Relaxed point defects in Tb2ScNi2 (C2/m)

Each is one defect in a periodic cell, named by the atoms that it adds and removes. Nearby atoms may have rearranged, and its site needn't be the most stable one. Unless it was free, the lattice is the bulk crystal's, which may come from another functional.

One interstitial H atom (HNi8Sc4Tb8), relaxed in r2SCAN with the lattice free:
21
Lattice="6.8163 -1.7773 -0.3235 6.8164 5.3313 -0.3198 3.8869 1.7817 8.4906" pbc="T T T"
Tb 8.523 1.792 -0.141
Tb 1.697 0.013 0.181
Ni 6.773 0.005 1.086
Ni 6.769 3.577 1.099
Ni 9.228 -0.005 1.999
Ni 9.216 3.584 2.022
Tb 11.283 1.792 2.265
Tb 4.487 0.013 2.578
Sc 7.62 1.8 3.032
Sc 7.602 5.337 3.046
H 12.148 3.57 3.769
Sc 9.859 0.009 4.825
Sc 9.877 3.581 4.815
Tb 13.013 5.348 5.272
Tb 6.175 3.574 5.602
Ni 8.263 5.334 5.839
Ni 8.251 1.814 5.858
Ni 10.706 1.804 6.771
Ni 10.71 5.341 6.762
Tb 15.773 5.349 7.678
Tb 8.965 3.574 7.999
